Relaxed point defects in Te7O6F30 (R-3)

Each is one defect in a periodic cell, named by the atoms that it adds and removes. Nearby atoms may have rearranged, and its site needn't be the most stable one. Unless it was free, the lattice is the bulk crystal's, which may come from another functional.

Mn in place of one Te atom (F90MnO18Te20, atomic moments summing to 1.1 μB), loosely relaxed in r2SCAN+rVV10:
129
Lattice="0 4.9117 -9.0305 0 9.8234 9.0305 12.7609 7.3675 0" pbc="T T T"
O 1.347 5.602 -7.999
F 5.849 8.056 -7.891
F 9.985 10.632 -7.831
F 2.666 6.431 -5.853
F 10.113 13.847 -5.852
F 1.435 4.137 -5.759
F 4.213 9.156 -5.817
F 12.716 13.911 -5.754
F 7.069 8.777 -5.72
F 1.615 9.101 -5.716
F 10.147 9.129 -5.738
F 11.382 11.408 -5.741
F 5.751 11.52 -5.696
F 8.324 11.581 -5.725
F 4.354 5.697 -3.337
F 0.191 8.038 -3.326
F 2.764 8.101 -3.339
F 8.751 8.056 -3.268
F 5.643 8.287 -3.337
F 6.872 10.547 -3.314
F 1.394 10.911 -3.261
F 9.949 10.87 -3.318
F 8.6 13.065 -3.34
F 9.913 15.654 -3.347
F 0.026 3.077 -3.179
F 1.535 5.816 -3.193
F 6.946 5.78 -3.198
F 4.276 10.49 -3.195
F 11.193 13.146 -3.216
F 5.782 13.212 -3.211
Te 1.39 2.343 -2.192
Te 5.621 4.973 -2.215
Te 1.497 7.374 -2.219
Te 10.058 7.384 -2.165
Te 5.639 9.746 -2.214
Te 9.873 12.343 -2.222
Te 1.33 12.384 -2.163
Te 5.751 14.756 -2.217
Te 9.907 17.114 -2.227
F 4.305 4.131 -1.236
F 1.425 8.935 -1.244
F 9.956 8.943 -1.182
F 7.027 9.028 -1.237
F 0.033 11.518 -1.171
F 8.563 11.499 -1.24
F 11.174 11.606 -1.155
F 5.678 16.313 -1.232
F 11.288 16.399 -1.24
F 9.894 18.608 -1.154
F 1.348 3.822 -1.103
O 5.572 6.498 -1.081
F 0.203 6.629 -1.147
F 8.759 6.614 -1.109
O 2.84 6.652 -1.081
O 4.34 8.94 -1.081
F 5.639 11.24 -1.142
F 2.643 11.646 -1.105
O 1.267 13.925 -1.061
O 9.83 13.872 -1.093
F 4.463 14 -1.147
O 7.1 14.03 -1.091
O 8.601 16.315 -1.095
O 0.068 1.516 -1.043
Te 4.25 7.364 0.004
Te 8.513 14.741 -0.008
O 12.693 20.584 1.038
F 2.867 3.497 1.15
O 4.161 5.79 1.092
O 5.662 8.074 1.087
F 8.299 8.104 1.144
O 2.931 8.232 1.089
O 11.49 8.177 1.054
F 1.589 10.499 1.148
F 10.121 10.463 1.102
F 7.123 10.865 1.138
O 8.422 13.164 1.077
F 3.997 15.492 1.106
O 9.922 15.452 1.077
F 12.559 15.476 1.143
O 7.191 15.606 1.077
F 11.411 18.28 1.098
F 1.474 5.706 1.237
F 7.084 5.792 1.229
F 4.2 10.605 1.235
F 12.732 10.581 1.169
F 5.736 13.076 1.234
F 2.805 13.162 1.179
F 11.338 13.169 1.239
F 8.459 17.974 1.233
Te 2.856 4.989 2.223
Te 7.011 7.348 2.214
Te 11.431 9.716 2.158
Te 2.889 9.762 2.217
Te 7.123 12.358 2.21
Te 2.702 14.72 2.162
Te 11.265 14.729 2.214
Te 7.143 17.132 2.211
Te 11.372 19.757 2.188
F 6.978 8.892 3.207
F 1.568 8.96 3.211
F 8.486 11.614 3.191
F 5.817 16.325 3.193
F 11.228 16.287 3.19
F 12.737 19.022 3.173
F 2.849 6.449 3.344
F 4.161 9.04 3.336
F 2.813 11.236 3.312
F 11.371 11.189 3.258
F 5.89 11.558 3.31
F 7.12 13.818 3.333
F 9.999 14.001 3.335
F 4.01 14.05 3.265
F 12.572 14.066 3.321
F 8.409 16.408 3.333
F 4.436 10.522 5.723
F 7.009 10.585 5.693
F 1.381 10.693 5.737
F 2.615 12.972 5.737
F 11.148 13.003 5.713
F 5.694 13.327 5.715
F 0.043 8.185 5.75
F 2.645 8.257 5.846
F 8.55 12.947 5.812
F 11.326 17.964 5.758
F 10.092 15.673 5.851
F 2.774 11.469 7.831
F 6.914 14.049 7.886
O 11.411 16.498 7.996
Mn 0 9.821 9.027
